Relaxed structures from a DFT study of CH2F2 adsorbed on β-Si3N4(0001) with 6.0 NH2 and 6.0 NH per nm²

They can include metastable forms and reference structures, such as a clean host or a free molecule. Learned potentials proposed many of the starting structures, and made any amorphous part.

A slab (CF2H47N69Si45), relaxed in r2SCAN+rVV10 with the first 60 atoms held:
164
Lattice="13.1581 0 0 -6.5791 11.3953 0 0 0 26" pbc="T T F"
H 10.907 0.976 5
H 6.859 1.361 5
H 1.971 1.461 5
H 4.328 4.775 5
H 0.28 5.159 5
H 8.55 5.26 5
H -2.251 8.573 5
H 6.859 8.957 5
H 1.971 9.058 5
H 4.546 1.866 5.36
H -0.657 2.727 5.36
H 9.268 3.005 5.359
H -2.033 5.664 5.36
H 5.922 6.525 5.36
H 2.689 6.803 5.359
H 4.546 9.463 5.36
H -0.657 10.323 5.36
H -3.89 10.602 5.359
N 8.772 0 6.197
Si 10.487 0.212 6.197
Si 7.731 1.379 6.197
Si 1.52 2.207 6.197
N -0.203 2.392 6.197
N 4.609 2.426 6.197
N 8.752 2.779 6.197
N 2.193 3.798 6.197
Si 3.908 4.011 6.197
Si 1.152 5.177 6.197
Si 8.099 6.006 6.197
N -1.97 6.225 6.197
N 6.376 6.191 6.197
N 2.173 6.577 6.197
N -4.386 7.597 6.197
Si -2.672 7.809 6.197
Si 7.731 8.975 6.197
Si 1.52 9.804 6.197
N -0.203 9.989 6.197
N 4.609 10.023 6.197
N -4.406 10.375 6.197
N 4.386 0 7.649
N 10.985 1.02 7.649
N 1.97 1.372 7.649
N 6.782 1.406 7.649
Si 5.059 1.591 7.649
Si -1.152 2.42 7.649
Si 9.251 3.586 7.649
N -2.193 3.799 7.649
N 4.406 4.818 7.649
N 0.203 5.205 7.649
N 8.549 5.171 7.649
Si -1.52 5.389 7.649
Si 5.427 6.218 7.649
Si 2.672 7.384 7.649
N 4.386 7.597 7.649
N -2.173 8.617 7.649
N 1.97 8.969 7.649
N 6.782 9.003 7.649
Si 5.059 9.188 7.649
Si -1.152 10.017 7.649
Si -3.908 11.183 7.649
N 8.772 0 9.131
Si 10.493 0.201 9.102
Si 7.738 1.39 9.102
Si 1.506 2.208 9.102
N -0.219 2.392 9.094
N 4.617 2.412 9.096
N 8.759 2.793 9.095
N 2.193 3.798 9.13
Si 3.914 3.999 9.103
Si 1.159 5.189 9.102
Si 8.085 6.006 9.102
N -1.961 6.212 9.095
N 6.36 6.19 9.095
N 2.181 6.59 9.095
N -4.386 7.597 9.131
Si -2.665 7.797 9.101
Si 7.738 8.987 9.102
Si 1.506 9.805 9.102
N -0.219 9.989 9.096
N 4.617 10.01 9.095
N -4.398 10.389 9.095
N 10.99 1.003 10.556
N 1.952 1.377 10.556
N 6.794 1.419 10.557
Si 5.075 1.588 10.558
Si -1.164 2.409 10.555
Si 9.246 3.603 10.556
N -2.193 3.799 10.647
N 4.412 4.802 10.556
N 0.216 5.218 10.556
N 8.531 5.176 10.557
Si -1.503 5.385 10.556
Si 5.417 6.208 10.557
Si 2.667 7.399 10.557
N 4.386 7.597 10.649
N -2.168 8.599 10.556
N 1.954 8.973 10.556
N 6.793 9.015 10.555
Si 5.074 9.184 10.556
Si -1.163 10.004 10.557
Si -3.914 11.199 10.557
N 4.386 0 10.659
N -0.159 2.42 11.936
N 4.565 2.456 11.939
N 8.755 2.725 11.938
N 6.422 6.22 11.938
N -2.017 6.25 11.938
N 2.173 6.523 11.939
N -0.153 10.014 11.937
N 4.563 10.05 11.937
N -4.41 10.32 11.936
Si 10.479 0.228 12.02
Si 7.726 1.363 12.018
Si 1.534 2.21 12.019
Si 3.898 4.029 12.02
Si 1.144 5.16 12.02
Si 8.116 6.008 12.021
Si -2.683 7.821 12.016
Si 7.719 8.958 12.02
Si 1.543 9.805 12.019
N 8.774 0 12.183
N 2.194 3.797 12.18
N -4.386 7.598 12.183
H 4.131 1.83 12.617
H 9.512 2.681 12.62
H -0.499 3.095 12.621
H -2.433 5.618 12.62
H 2.929 6.478 12.623
H 6.081 6.893 12.624
H 4.153 9.417 12.622
H -3.662 10.275 12.625
H -0.486 10.693 12.62
N 10.917 1.129 13.428
N 6.728 1.3 13.434
N 2.089 1.374 13.423
N 4.336 4.928 13.43
N 0.144 5.086 13.427
N 8.679 5.177 13.428
N -2.227 8.72 13.425
N 6.722 8.89 13.43
N 2.101 8.975 13.428
H 1.743 0.44 13.588
H 11.896 1.335 13.564
H 6.073 2.061 13.559
H 8.367 4.226 13.564
H 5.317 5.132 13.559
H -0.525 5.828 13.568
H 1.798 8.023 13.57
H -1.236 8.866 13.557
H 6.059 9.64 13.56
H 4.277 0.068 14.058
H 10.486 0.807 14.283
H 7.256 1.145 14.283
H 2.096 1.917 14.275
H 3.92 4.582 14.284
H 0.633 4.857 14.281
H 8.615 5.713 14.283
H -2.672 8.406 14.277
H 7.23 8.702 14.284
H 2.069 9.512 14.282
C 4.346 0.027 15.142
H -1.373 10.858 15.509
F 4.418 1.3 15.635
F -3.373 10.856 15.642

A slab (CF2H47N69Si45), relaxed in r2SCAN+rVV10 with the first 60 atoms held:
164
Lattice="13.1581 0 0 -6.5791 11.3953 0 0 0 26" pbc="T T F"
H 10.907 0.976 5
H 6.859 1.361 5
H 1.971 1.461 5
H 4.328 4.775 5
H 0.28 5.159 5
H 8.55 5.26 5
H -2.251 8.573 5
H 6.859 8.957 5
H 1.971 9.058 5
H 4.546 1.866 5.36
H -0.657 2.727 5.36
H 9.268 3.005 5.359
H -2.033 5.664 5.36
H 5.922 6.525 5.36
H 2.689 6.803 5.359
H 4.546 9.463 5.36
H -0.657 10.323 5.36
H -3.89 10.602 5.359
N 8.772 0 6.197
Si 10.487 0.212 6.197
Si 7.731 1.379 6.197
Si 1.52 2.207 6.197
N -0.203 2.392 6.197
N 4.609 2.426 6.197
N 8.752 2.779 6.197
N 2.193 3.798 6.197
Si 3.908 4.011 6.197
Si 1.152 5.177 6.197
Si 8.099 6.006 6.197
N -1.97 6.225 6.197
N 6.376 6.191 6.197
N 2.173 6.577 6.197
N -4.386 7.597 6.197
Si -2.672 7.809 6.197
Si 7.731 8.975 6.197
Si 1.52 9.804 6.197
N -0.203 9.989 6.197
N 4.609 10.023 6.197
N -4.406 10.375 6.197
N 4.386 0 7.649
N 10.985 1.02 7.649
N 1.97 1.372 7.649
N 6.782 1.406 7.649
Si 5.059 1.591 7.649
Si -1.152 2.42 7.649
Si 9.251 3.586 7.649
N -2.193 3.799 7.649
N 4.406 4.818 7.649
N 0.203 5.205 7.649
N 8.549 5.171 7.649
Si -1.52 5.389 7.649
Si 5.427 6.218 7.649
Si 2.672 7.384 7.649
N 4.386 7.597 7.649
N -2.173 8.617 7.649
N 1.97 8.969 7.649
N 6.782 9.003 7.649
Si 5.059 9.188 7.649
Si -1.152 10.017 7.649
Si -3.908 11.183 7.649
N 8.772 0 9.13
Si 10.493 0.201 9.103
Si 7.738 1.39 9.102
Si 1.506 2.208 9.102
N -0.219 2.392 9.095
N 4.618 2.413 9.095
N 8.76 2.792 9.095
N 2.193 3.798 9.131
Si 3.914 3.998 9.101
Si 1.159 5.188 9.102
Si 8.085 6.006 9.102
N -1.962 6.212 9.094
N 6.359 6.191 9.096
N 2.182 6.59 9.095
N -4.387 7.597 9.131
Si -2.665 7.797 9.102
Si 7.738 8.987 9.102
Si 1.506 9.805 9.101
N -0.219 9.989 9.094
N 4.617 10.009 9.096
N -4.4 10.389 9.095
N 4.386 0 10.647
N 10.991 1.004 10.556
N 1.952 1.377 10.557
N 6.795 1.419 10.556
Si 5.076 1.586 10.556
Si -1.162 2.409 10.557
Si 9.246 3.6 10.557
N -2.193 3.798 10.649
N 4.412 4.801 10.556
N 0.215 5.216 10.555
N 8.533 5.174 10.556
Si -1.505 5.385 10.556
Si 5.416 6.206 10.557
Si 2.665 7.4 10.558
N -2.168 8.6 10.556
N 1.952 8.973 10.555
N 6.794 9.016 10.558
Si 5.075 9.185 10.558
Si -1.164 10.005 10.555
Si -3.912 11.2 10.556
N 4.386 7.597 10.659
N -0.157 2.421 11.939
N 4.562 2.451 11.937
N 8.753 2.725 11.939
N 6.426 6.216 11.937
N -2.016 6.251 11.937
N 2.169 6.521 11.936
N -0.16 10.017 11.936
N 4.564 10.052 11.939
N -4.403 10.322 11.938
Si 10.477 0.231 12.02
Si 7.723 1.361 12.02
Si 1.537 2.209 12.021
Si 3.896 4.022 12.016
Si 1.14 5.159 12.02
Si 8.122 6.007 12.019
Si -2.679 7.825 12.02
Si 7.727 8.96 12.018
Si 1.534 9.807 12.018
N 8.773 -0.001 12.18
N 2.193 3.799 12.183
N -4.384 7.597 12.183
H 4.145 1.819 12.62
H 9.508 2.68 12.623
H -0.498 3.094 12.624
H -2.426 5.618 12.623
H 2.917 6.476 12.625
H 6.094 6.895 12.619
H 4.129 9.427 12.616
H -3.646 10.278 12.62
H -0.499 10.692 12.62
N 10.915 1.129 13.43
N 6.723 1.287 13.427
N 2.1 1.379 13.428
N 4.353 4.92 13.425
N 0.144 5.092 13.431
N 8.679 5.177 13.428
N -2.24 8.726 13.428
N 6.729 8.897 13.434
N 2.088 8.972 13.422
H 1.788 0.428 13.564
H 11.896 1.333 13.559
H 6.053 2.029 13.568
H 8.377 4.225 13.571
H 5.346 5.065 13.555
H -0.519 5.843 13.561
H 1.741 8.038 13.587
H -1.261 8.932 13.564
H 6.073 9.657 13.559
H 4.281 7.661 14.036
H 10.5 0.782 14.284
H 7.212 1.059 14.281
H 2.035 1.914 14.283
H 3.909 4.606 14.277
H 0.652 4.904 14.284
H 8.648 5.714 14.282
H -2.671 8.403 14.283
H 7.256 8.742 14.283
H 2.094 9.515 14.275
C 4.351 7.617 15.12
H 5.212 7.051 15.483
F 3.212 7.05 15.62
F 4.425 8.888 15.617

A slab (CF2H47N69Si45), relaxed in r2SCAN+rVV10 with the first 60 atoms held:
164
Lattice="13.1581 0 0 -6.5791 11.3953 0 0 0 26" pbc="T T F"
H 10.907 0.976 5
H 6.859 1.361 5
H 1.971 1.461 5
H 4.328 4.775 5
H 0.28 5.159 5
H 8.55 5.26 5
H -2.251 8.573 5
H 6.859 8.957 5
H 1.971 9.058 5
H 4.546 1.866 5.36
H -0.657 2.727 5.36
H 9.268 3.005 5.359
H -2.033 5.664 5.36
H 5.922 6.525 5.36
H 2.689 6.803 5.359
H 4.546 9.463 5.36
H -0.657 10.323 5.36
H -3.89 10.602 5.359
N 8.772 0 6.197
Si 10.487 0.212 6.197
Si 7.731 1.379 6.197
Si 1.52 2.207 6.197
N -0.203 2.392 6.197
N 4.609 2.426 6.197
N 8.752 2.779 6.197
N 2.193 3.798 6.197
Si 3.908 4.011 6.197
Si 1.152 5.177 6.197
Si 8.099 6.006 6.197
N -1.97 6.225 6.197
N 6.376 6.191 6.197
N 2.173 6.577 6.197
N -4.386 7.597 6.197
Si -2.672 7.809 6.197
Si 7.731 8.975 6.197
Si 1.52 9.804 6.197
N -0.203 9.989 6.197
N 4.609 10.023 6.197
N -4.406 10.375 6.197
N 4.386 0 7.649
N 10.985 1.02 7.649
N 1.97 1.372 7.649
N 6.782 1.406 7.649
Si 5.059 1.591 7.649
Si -1.152 2.42 7.649
Si 9.251 3.586 7.649
N -2.193 3.799 7.649
N 4.406 4.818 7.649
N 0.203 5.205 7.649
N 8.549 5.171 7.649
Si -1.52 5.389 7.649
Si 5.427 6.218 7.649
Si 2.672 7.384 7.649
N 4.386 7.597 7.649
N -2.173 8.617 7.649
N 1.97 8.969 7.649
N 6.782 9.003 7.649
Si 5.059 9.188 7.649
Si -1.152 10.017 7.649
Si -3.908 11.183 7.649
N 8.771 0 9.131
Si 10.493 0.2 9.102
Si 7.738 1.39 9.102
Si 1.506 2.208 9.102
N -0.219 2.392 9.094
N 4.617 2.412 9.096
N 8.758 2.793 9.095
N 2.193 3.799 9.13
Si 3.914 3.999 9.103
Si 1.159 5.189 9.102
Si 8.085 6.006 9.102
N -1.962 6.211 9.095
N 6.36 6.191 9.095
N 2.181 6.591 9.095
N -4.386 7.597 9.131
Si -2.665 7.797 9.101
Si 7.738 8.987 9.102
Si 1.506 9.805 9.102
N -0.22 9.989 9.096
N 4.617 10.01 9.095
N -4.398 10.389 9.095
N 10.989 1.003 10.556
N 1.952 1.377 10.556
N 6.794 1.419 10.558
Si 5.075 1.588 10.557
Si -1.164 2.408 10.555
Si 9.246 3.603 10.556
N -2.194 3.798 10.647
N 4.411 4.802 10.556
N 0.216 5.218 10.556
N 8.53 5.175 10.557
Si -1.503 5.384 10.556
Si 5.416 6.208 10.556
Si 2.667 7.399 10.557
N 4.386 7.597 10.649
N -2.168 8.599 10.556
N 1.953 8.973 10.556
N 6.794 9.014 10.556
Si 5.074 9.184 10.556
Si -1.163 10.004 10.558
Si -3.914 11.199 10.557
N 4.386 0 10.66
N -0.16 2.42 11.936
N 4.564 2.456 11.939
N 8.754 2.725 11.939
N -2.018 6.248 11.937
N 6.421 6.22 11.938
N 2.174 6.523 11.939
N -0.153 10.014 11.938
N 4.563 10.05 11.938
N -4.41 10.319 11.936
Si 10.479 0.228 12.02
Si 7.726 1.363 12.018
Si 1.534 2.21 12.019
Si 3.898 4.03 12.02
Si 1.144 5.16 12.02
Si 8.115 6.007 12.021
Si -2.684 7.82 12.016
Si 7.719 8.957 12.021
Si 1.542 9.805 12.02
N 8.774 0 12.184
N 2.194 3.797 12.18
N -4.386 7.597 12.183
H 4.13 1.831 12.616
H 9.512 2.68 12.62
H -0.499 3.095 12.62
H -2.437 5.615 12.619
H 2.929 6.479 12.623
H 6.08 6.892 12.624
H 4.152 9.417 12.623
H -3.662 10.276 12.626
H -0.487 10.691 12.622
N 10.916 1.13 13.428
N 6.728 1.299 13.434
N 2.089 1.374 13.422
N 4.337 4.927 13.43
N 0.144 5.085 13.427
N 8.678 5.176 13.428
N -2.224 8.716 13.425
N 6.724 8.891 13.432
N 2.1 8.975 13.428
H 1.746 0.438 13.587
H 11.895 1.336 13.565
H 6.071 2.058 13.559
H 8.365 4.226 13.563
H 5.318 5.129 13.559
H -0.527 5.826 13.566
H 1.797 8.023 13.57
H -1.23 8.857 13.55
H 6.062 9.643 13.561
H 4.277 0.054 14.039
H 10.484 0.808 14.283
H 7.256 1.145 14.284
H 2.098 1.915 14.276
H 3.922 4.578 14.284
H 0.633 4.859 14.281
H 8.612 5.712 14.283
H -2.661 8.393 14.277
H 7.234 8.705 14.285
H 2.068 9.512 14.283
C 4.348 0.017 15.124
H -1.374 10.843 15.49
F 4.434 1.292 15.61
F -3.373 10.858 15.63
